Relaxed structures from a DFT study of WCl5 adsorbed on α-quartz SiO2(0001) with 9.7 geminal silanols per nm²

They can include metastable forms and reference structures, such as a clean host or a free molecule. Learned potentials proposed many of the starting structures, and made any amorphous part.

A slab (5 Cl, 28 H, 84 O, 35 Si and 1 W atoms, net moment 1 μB), relaxed in r2SCAN+rVV10 with the first 56 atoms held:
153
Lattice="12.8783 0 0 -6.4392 11.153 0 0 0 30" pbc="T T F"
O 4.898 0.035 5
H 0.004 0.703 5.009
O 0.299 1.628 5
H 8.283 2.296 5.009
O 8.578 3.221 5
H 3.683 3.89 5.009
O 3.978 4.815 5
H -0.916 5.483 5.009
O -0.621 6.408 5
H 7.363 7.076 5.009
O 7.658 8.001 5
H 2.764 8.669 5.009
O 3.058 9.595 5
H -1.836 10.263 5.009
H 6.634 0.006 5.192
H 2.035 1.599 5.192
H 10.314 3.192 5.192
H 5.714 4.786 5.192
H 1.115 6.379 5.192
H -3.485 7.972 5.192
H 4.794 9.565 5.192
O 7.541 0.274 5.441
O 2.942 1.867 5.441
O -1.658 3.46 5.441
O 6.621 5.053 5.441
O 2.022 6.647 5.441
O -2.578 8.24 5.441
O 5.701 9.833 5.441
Si 4.106 0.968 6.098
Si -0.493 2.562 6.098
Si 7.786 4.155 6.098
Si 3.187 5.748 6.098
Si -1.413 7.341 6.098
Si 6.866 8.935 6.098
Si 2.267 10.528 6.098
O 9.677 0.513 6.697
O 5.077 2.107 6.697
O 0.478 3.7 6.697
O 8.757 5.293 6.697
O 4.157 6.887 6.697
O -0.442 8.48 6.697
O -5.042 10.073 6.697
O -0.869 1.538 7.291
O 7.41 3.131 7.291
O 2.81 4.724 7.291
O -1.789 6.317 7.291
O 6.49 7.911 7.291
O 1.891 9.504 7.291
O -2.709 11.097 7.291
Si 10.744 0.739 7.89
Si 6.144 2.333 7.89
Si 1.545 3.926 7.89
Si -3.054 5.519 7.89
Si 5.224 7.113 7.89
Si 0.625 8.706 7.89
Si -3.974 10.299 7.89
O 6.593 0.911 8.501
O 2.028 2.507 8.478
O 10.292 4.097 8.483
O 5.709 5.698 8.486
O 1.104 7.285 8.473
O -3.496 8.882 8.489
O 4.779 10.47 8.48
O 10.064 1.571 9.095
O 5.466 3.171 9.093
O 0.87 4.761 9.096
O 9.146 6.354 9.095
O 4.538 7.945 9.093
O -0.051 9.54 9.101
O -4.653 11.136 9.095
Si 1.754 1.48 9.695
Si 10.019 3.066 9.697
Si 5.429 4.664 9.696
Si 0.833 6.259 9.692
Si -3.764 7.847 9.7
Si 4.497 9.44 9.691
Si -0.102 11.03 9.717
O 4.893 0.064 10.425
O 0.302 1.709 10.362
O 8.562 3.266 10.366
O 3.973 4.879 10.357
O -0.619 6.475 10.359
O 7.66 8.063 10.371
O 3.047 9.656 10.364
O 7.491 0.126 10.824
O 2.896 1.711 10.815
O -1.721 3.307 10.818
O 6.563 4.889 10.827
O 1.976 6.507 10.809
O -2.626 8.076 10.824
O 5.637 9.67 10.814
Si 4.162 1.011 11.518
Si -0.406 2.648 11.474
Si 7.858 4.195 11.487
Si 3.272 5.819 11.47
Si -1.326 7.392 11.49
Si 6.932 8.988 11.477
Si 2.354 10.598 11.482
O 9.873 0.533 11.984
O 5.23 2.091 12.049
O 0.64 3.768 11.97
O 8.933 5.282 11.996
O 4.348 6.902 11.986
O -0.26 8.483 12.011
O -4.898 10.107 11.996
O 3.655 0.196 12.827
O -0.832 1.799 12.78
O 7.413 3.355 12.793
O 2.82 4.978 12.773
O -1.759 6.512 12.773
O 6.509 8.152 12.791
O 1.911 9.762 12.792
Si 10.82 0.865 13.261
Si 6.169 2.464 13.318
Si 1.548 4.116 13.269
Si -3.004 5.611 13.274
Si 5.259 7.248 13.285
Si 0.669 8.853 13.289
Si -3.901 10.277 13.256
O -3.037 9.016 13.752
O 5.17 10.74 13.879
O 6.912 1.224 14.04
O 2.241 2.834 13.981
O -2.25 4.355 13.961
O 5.999 6 13.994
O 1.424 7.606 13.993
H -3.447 8.205 14.124
H 4.738 9.899 14.139
H 6.505 0.356 14.239
H 10.223 3.5 14.203
H 5.591 5.133 14.195
H 1.003 6.748 14.203
H -5.885 10.803 14.25
H 8.954 1.511 14.326
O 9.909 1.699 14.33
H 4.316 3.189 14.346
O 5.266 3.394 14.318
H -0.317 4.8 14.293
O 0.635 5.005 14.291
H 8.026 6.341 14.326
O 8.985 6.502 14.316
H 3.384 7.968 14.285
O 4.34 8.156 14.288
H -1.191 9.534 14.318
O -0.242 9.75 14.308
O -4.928 10.736 14.501
H 1.762 2.421 14.722
Cl 3.719 0.765 16.066
Cl 0.583 1.774 16.413
Cl 6.197 9.826 16.742
W -4.677 10.901 16.733
Cl -3.634 8.85 16.861
Cl 2.052 0.149 18.912

A slab (5 Cl, 28 H, 84 O, 35 Si and 1 W atoms, net moment 1 μB), relaxed in r2SCAN+rVV10 with the first 56 atoms held:
153
Lattice="12.8783 0 0 -6.4392 11.153 0 0 0 30" pbc="T T F"
O 4.898 0.035 5
H 0.004 0.703 5.009
O 0.299 1.628 5
H 8.283 2.296 5.009
O 8.578 3.221 5
H 3.683 3.89 5.009
O 3.978 4.815 5
H -0.916 5.483 5.009
O -0.621 6.408 5
H 7.363 7.076 5.009
O 7.658 8.001 5
H 2.764 8.669 5.009
O 3.058 9.595 5
H -1.836 10.263 5.009
H 6.634 0.006 5.192
H 2.035 1.599 5.192
H 10.314 3.192 5.192
H 5.714 4.786 5.192
H 1.115 6.379 5.192
H -3.485 7.972 5.192
H 4.794 9.565 5.192
O 7.541 0.274 5.441
O 2.942 1.867 5.441
O -1.658 3.46 5.441
O 6.621 5.053 5.441
O 2.022 6.647 5.441
O -2.578 8.24 5.441
O 5.701 9.833 5.441
Si 4.106 0.968 6.098
Si -0.493 2.562 6.098
Si 7.786 4.155 6.098
Si 3.187 5.748 6.098
Si -1.413 7.341 6.098
Si 6.866 8.935 6.098
Si 2.267 10.528 6.098
O 9.677 0.513 6.697
O 5.077 2.107 6.697
O 0.478 3.7 6.697
O 8.757 5.293 6.697
O 4.157 6.887 6.697
O -0.442 8.48 6.697
O -5.042 10.073 6.697
O -0.869 1.538 7.291
O 7.41 3.131 7.291
O 2.81 4.724 7.291
O -1.789 6.317 7.291
O 6.49 7.911 7.291
O 1.891 9.504 7.291
O -2.709 11.097 7.291
Si 10.744 0.739 7.89
Si 6.144 2.333 7.89
Si 1.545 3.926 7.89
Si -3.054 5.519 7.89
Si 5.224 7.113 7.89
Si 0.625 8.706 7.89
Si -3.974 10.299 7.89
O 6.619 0.911 8.48
O 1.992 2.504 8.501
O 10.307 4.1 8.479
O 5.691 5.69 8.483
O 1.11 7.291 8.486
O -3.495 8.877 8.473
O 4.784 10.475 8.489
O 10.065 1.576 9.096
O 5.465 3.164 9.095
O 0.867 4.764 9.093
O 9.149 6.355 9.096
O 4.547 7.948 9.096
O -0.06 9.538 9.092
O -4.65 11.132 9.101
Si 1.738 1.47 9.718
Si 10.033 3.073 9.695
Si 5.42 4.659 9.697
Si 0.83 6.257 9.696
Si -3.766 7.853 9.691
Si 4.516 9.441 9.701
Si -0.101 11.034 9.691
O 4.888 0.096 10.364
O 0.295 1.655 10.428
O 8.582 3.301 10.365
O 3.964 4.858 10.367
O -0.627 6.472 10.357
O 7.66 8.07 10.358
O 3.062 9.657 10.372
O 7.479 0.111 10.814
O 2.893 1.72 10.823
O -1.702 3.303 10.814
O 6.56 4.901 10.816
O 1.964 6.482 10.827
O -2.623 8.1 10.808
O 5.654 9.671 10.825
Si 4.195 1.039 11.482
Si -0.436 2.604 11.52
Si 7.874 4.242 11.475
Si 3.259 5.788 11.488
Si -1.327 7.413 11.47
Si 6.954 8.986 11.49
Si 2.333 10.581 11.477
O 9.822 0.546 11.997
O 5.275 2.128 11.982
O 8.92 5.363 11.969
O 4.333 6.877 11.996
O -0.252 8.496 11.985
O -4.857 10.076 12.011
O 0.63 3.684 12.052
O 3.752 0.204 12.791
O -0.946 1.791 12.829
O 7.446 3.395 12.782
O 2.813 4.949 12.794
O -1.778 6.572 12.773
O 6.52 8.106 12.773
O 1.909 9.744 12.791
Si 10.816 0.718 13.258
Si 6.221 2.459 13.26
Si 1.571 4.056 13.32
Si -3.051 5.71 13.269
Si 5.275 7.204 13.273
Si 0.659 8.84 13.284
Si -3.928 10.446 13.289
O 5.243 10.611 13.757
O 7.012 1.18 13.876
O 2.317 2.815 14.037
O -2.36 4.428 13.983
O 6.029 5.948 13.959
O 1.399 7.593 13.993
O -3.173 9.2 13.992
H 6.579 0.34 14.135
H 4.833 9.801 14.13
H 8.832 1.245 14.249
H 1.911 1.948 14.237
H 5.624 5.094 14.203
H 0.992 6.726 14.196
H -3.594 8.342 14.202
O 1.6 0.19 14.308
H 4.353 3.102 14.326
O 5.308 3.29 14.33
O 0.669 4.982 14.323
H 7.962 6.398 14.29
O 8.914 6.602 14.29
H 3.427 7.934 14.327
O 4.386 8.095 14.316
H -1.215 9.56 14.286
O -0.259 9.749 14.288
H -5.788 11.127 14.317
H -0.28 4.776 14.354
O 9.788 1.177 14.502
H 10.037 4.016 14.723
Cl -0.885 2.36 16.072
Cl 8.857 3.369 16.409
Cl 8.029 0.272 16.745
W 10.035 1.343 16.735
Cl 4.634 10.443 16.867
Cl 10.322 1.746 18.914

A slab (5 Cl, 28 H, 84 O, 35 Si and 1 W atoms, net moment 1 μB), relaxed in r2SCAN+rVV10 with the first 56 atoms held:
153
Lattice="12.8783 0 0 -6.4392 11.153 0 0 0 30" pbc="T T F"
O 4.898 0.035 5
H 0.004 0.703 5.009
O 0.299 1.628 5
H 8.283 2.296 5.009
O 8.578 3.221 5
H 3.683 3.89 5.009
O 3.978 4.815 5
H -0.916 5.483 5.009
O -0.621 6.408 5
H 7.363 7.076 5.009
O 7.658 8.001 5
H 2.764 8.669 5.009
O 3.058 9.595 5
H -1.836 10.263 5.009
H 6.634 0.006 5.192
H 2.035 1.599 5.192
H 10.314 3.192 5.192
H 5.714 4.786 5.192
H 1.115 6.379 5.192
H -3.485 7.972 5.192
H 4.794 9.565 5.192
O 7.541 0.274 5.441
O 2.942 1.867 5.441
O -1.658 3.46 5.441
O 6.621 5.053 5.441
O 2.022 6.647 5.441
O -2.578 8.24 5.441
O 5.701 9.833 5.441
Si 4.106 0.968 6.098
Si -0.493 2.562 6.098
Si 7.786 4.155 6.098
Si 3.187 5.748 6.098
Si -1.413 7.341 6.098
Si 6.866 8.935 6.098
Si 2.267 10.528 6.098
O 9.677 0.513 6.697
O 5.077 2.107 6.697
O 0.478 3.7 6.697
O 8.757 5.293 6.697
O 4.157 6.887 6.697
O -0.442 8.48 6.697
O -5.042 10.073 6.697
O -0.869 1.538 7.291
O 7.41 3.131 7.291
O 2.81 4.724 7.291
O -1.789 6.317 7.291
O 6.49 7.911 7.291
O 1.891 9.504 7.291
O -2.709 11.097 7.291
Si 10.744 0.739 7.89
Si 6.144 2.333 7.89
Si 1.545 3.926 7.89
Si -3.054 5.519 7.89
Si 5.224 7.113 7.89
Si 0.625 8.706 7.89
Si -3.974 10.299 7.89
O 6.623 0.911 8.474
O 2.024 2.509 8.488
O 10.299 4.097 8.479
O 5.671 5.691 8.501
O 1.108 7.286 8.478
O -3.507 8.877 8.483
O 4.789 10.477 8.487
O 10.058 1.571 9.092
O 5.468 3.166 9.101
O 0.867 4.763 9.096
O 9.145 6.35 9.095
O 4.546 7.951 9.094
O -0.049 9.541 9.096
O -4.652 11.134 9.095
Si 1.756 1.475 9.7
Si 10.017 3.067 9.69
Si 5.417 4.657 9.718
Si 0.835 6.26 9.695
Si -3.778 7.845 9.697
Si 4.51 9.444 9.697
Si -0.087 11.039 9.692
O 4.9 0.101 10.36
O 0.302 1.691 10.371
O 8.566 3.283 10.362
O 3.974 4.842 10.428
O -0.616 6.489 10.364
O 7.644 8.045 10.367
O 3.053 9.657 10.36
O 7.497 0.134 10.808
O 2.895 1.703 10.823
O -1.721 3.297 10.814
O 6.572 4.906 10.824
O 1.979 6.492 10.813
O -2.639 8.087 10.816
O 5.644 9.669 10.827
Si 4.194 1.019 11.49
Si -0.427 2.615 11.477
Si 7.874 4.225 11.481
Si 3.243 5.792 11.519
Si -1.325 7.428 11.474
Si 6.939 8.976 11.487
Si 2.353 10.599 11.471
O 9.868 0.529 11.987
O 5.262 2.109 12.01
O 0.621 3.735 11.996
O 8.954 5.313 11.983
O 4.312 6.872 12.05
O -0.279 8.549 11.97
O -4.865 10.063 11.995
O 3.76 0.141 12.774
O -0.849 1.778 12.791
O 7.432 3.388 12.791
O 2.733 4.981 12.829
O -1.752 6.58 12.781
O 6.495 8.137 12.794
O 1.899 9.759 12.775
Si 10.779 0.874 13.285
Si 6.189 2.479 13.289
Si 1.617 3.907 13.256
Si -2.978 5.646 13.26
Si 5.252 7.243 13.318
Si 0.628 8.895 13.271
Si -3.924 10.391 13.273
O 2.482 2.646 13.751
O -2.188 4.368 13.878
O 6.943 1.233 13.994
O 5.997 6.002 14.037
O 1.321 7.612 13.981
O -3.171 9.135 13.959
O 5.081 10.78 13.994
H 2.072 1.834 14.12
H 10.259 3.526 14.137
H 6.522 0.375 14.204
H -0.367 4.433 14.248
H 5.59 5.134 14.233
H -3.576 8.281 14.201
H 4.674 9.913 14.196
O 1.625 0.129 14.316
H 8.906 1.595 14.286
O 9.862 1.783 14.288
H 4.33 3.162 14.318
O 5.279 3.378 14.306
H 8.033 6.291 14.325
O 8.988 6.479 14.329
O 4.349 8.17 14.321
H -1.238 9.579 14.293
O -0.285 9.784 14.293
H -5.773 11.121 14.327
H 3.4 7.963 14.35
O 0.589 4.366 14.501
H 0.843 7.198 14.723
Cl 2.794 5.546 16.07
Cl -0.339 6.561 16.413
Cl -1.17 3.46 16.743
W 0.835 4.532 16.733
Cl 1.878 2.481 16.862
Cl 1.119 4.93 18.914

A slab (5 Cl, 28 H, 84 O, 35 Si and 1 W atoms, net moment 1 μB), relaxed in r2SCAN+rVV10 with the first 56 atoms held:
153
Lattice="12.8783 0 0 -6.4392 11.153 0 0 0 30" pbc="T T F"
O 4.898 0.035 5
H 0.004 0.703 5.009
O 0.299 1.628 5
H 8.283 2.296 5.009
O 8.578 3.221 5
H 3.683 3.89 5.009
O 3.978 4.815 5
H -0.916 5.483 5.009
O -0.621 6.408 5
H 7.363 7.076 5.009
O 7.658 8.001 5
H 2.764 8.669 5.009
O 3.058 9.595 5
H -1.836 10.263 5.009
H 6.634 0.006 5.192
H 2.035 1.599 5.192
H 10.314 3.192 5.192
H 5.714 4.786 5.192
H 1.115 6.379 5.192
H -3.485 7.972 5.192
H 4.794 9.565 5.192
O 7.541 0.274 5.441
O 2.942 1.867 5.441
O -1.658 3.46 5.441
O 6.621 5.053 5.441
O 2.022 6.647 5.441
O -2.578 8.24 5.441
O 5.701 9.833 5.441
Si 4.106 0.968 6.098
Si -0.493 2.562 6.098
Si 7.786 4.155 6.098
Si 3.187 5.748 6.098
Si -1.413 7.341 6.098
Si 6.866 8.935 6.098
Si 2.267 10.528 6.098
O 9.677 0.513 6.697
O 5.077 2.107 6.697
O 0.478 3.7 6.697
O 8.757 5.293 6.697
O 4.157 6.887 6.697
O -0.442 8.48 6.697
O -5.042 10.073 6.697
O -0.869 1.538 7.291
O 7.41 3.131 7.291
O 2.81 4.724 7.291
O -1.789 6.317 7.291
O 6.49 7.911 7.291
O 1.891 9.504 7.291
O -2.709 11.097 7.291
Si 10.744 0.739 7.89
Si 6.144 2.333 7.89
Si 1.545 3.926 7.89
Si -3.054 5.519 7.89
Si 5.224 7.113 7.89
Si 0.625 8.706 7.89
Si -3.974 10.299 7.89
O 6.612 0.911 8.483
O 2.029 2.511 8.487
O 10.303 4.097 8.473
O 5.703 5.696 8.488
O 1.1 7.284 8.48
O -3.525 8.877 8.5
O 4.788 10.473 8.478
O 10.07 1.574 9.096
O 5.467 3.168 9.095
O 0.86 4.758 9.093
O 9.149 6.353 9.101
O 4.546 7.949 9.096
O -0.054 9.537 9.095
O -4.652 11.137 9.094
Si 1.75 1.477 9.697
Si 10.033 3.072 9.692
Si 5.436 4.662 9.7
Si 0.819 6.254 9.691
Si -3.779 7.844 9.718
Si 4.514 9.447 9.695
Si -0.099 11.033 9.697
O 4.884 0.079 10.367
O 0.294 1.691 10.359
O 8.581 3.288 10.359
O 3.983 4.878 10.373
O -0.631 6.469 10.364
O 7.655 8.03 10.426
O 3.063 9.676 10.364
O 7.48 0.121 10.817
O 2.885 1.703 10.827
O -1.702 3.32 10.808
O 6.576 4.891 10.823
O 1.96 6.484 10.814
O -2.625 8.093 10.824
O 5.658 9.678 10.813
Si 4.18 1.01 11.487
Si -0.406 2.633 11.471
Si 7.875 4.206 11.489
Si 3.254 5.803 11.478
Si -1.324 7.411 11.483
Si 6.924 8.979 11.518
Si 2.355 10.615 11.474
O 9.84 0.584 11.969
O 5.254 2.097 11.995
O 0.669 3.716 11.987
O 8.942 5.296 12.01
O 4.301 6.923 11.997
O -0.243 8.499 11.984
O -4.887 10.06 12.049
O 3.736 0.17 12.794
O -0.86 1.792 12.774
O 7.44 3.328 12.773
O 2.83 4.966 12.792
O -1.767 6.576 12.792
O 6.417 8.166 12.826
O 1.928 9.768 12.781
Si 10.747 0.929 13.27
Si 6.196 2.426 13.273
Si 1.581 4.062 13.285
Si -3.009 5.666 13.289
Si 5.3 7.093 13.255
Si 0.703 8.833 13.261
Si -3.947 10.43 13.318
O 6.164 5.831 13.75
O 1.493 7.556 13.883
O 6.949 1.17 13.96
O 2.322 2.814 13.993
O -2.255 4.419 13.993
O -3.203 9.189 14.036
O 4.999 10.799 13.98
H 5.754 5.021 14.123
H 1.062 6.715 14.141
H 6.544 0.315 14.202
H 1.915 1.948 14.196
H 10.203 3.562 14.204
H -3.61 8.321 14.234
O 1.59 0.205 14.32
H 8.881 1.615 14.292
O 9.834 1.819 14.292
H 4.346 3.156 14.325
O 5.306 3.317 14.316
H -0.293 4.782 14.287
O 0.663 4.97 14.289
H 8.01 6.347 14.318
O 8.959 6.563 14.308
H 3.319 7.622 14.254
H -1.165 9.479 14.325
O -0.21 9.667 14.329
H -5.799 11.152 14.35
O 4.276 7.555 14.503
H 4.521 10.386 14.722
Cl 6.483 8.743 16.066
Cl 3.347 9.744 16.418
Cl 2.531 6.638 16.745
W 4.53 7.72 16.735
Cl 5.585 5.675 16.863
Cl 4.82 8.12 18.915

The free adsorbate (5 Cl and 1 W atoms, net moment 1 μB), relaxed in r2SCAN+rVV10:
6
pbc="F F F"
W -0.017 -0.005 0.035
Cl 1.095 -2.02 0.225
Cl -1.78 -1.057 -0.84
Cl -1.099 2.019 -0.208
Cl 0.263 0.38 2.211
Cl 1.537 0.683 -1.422
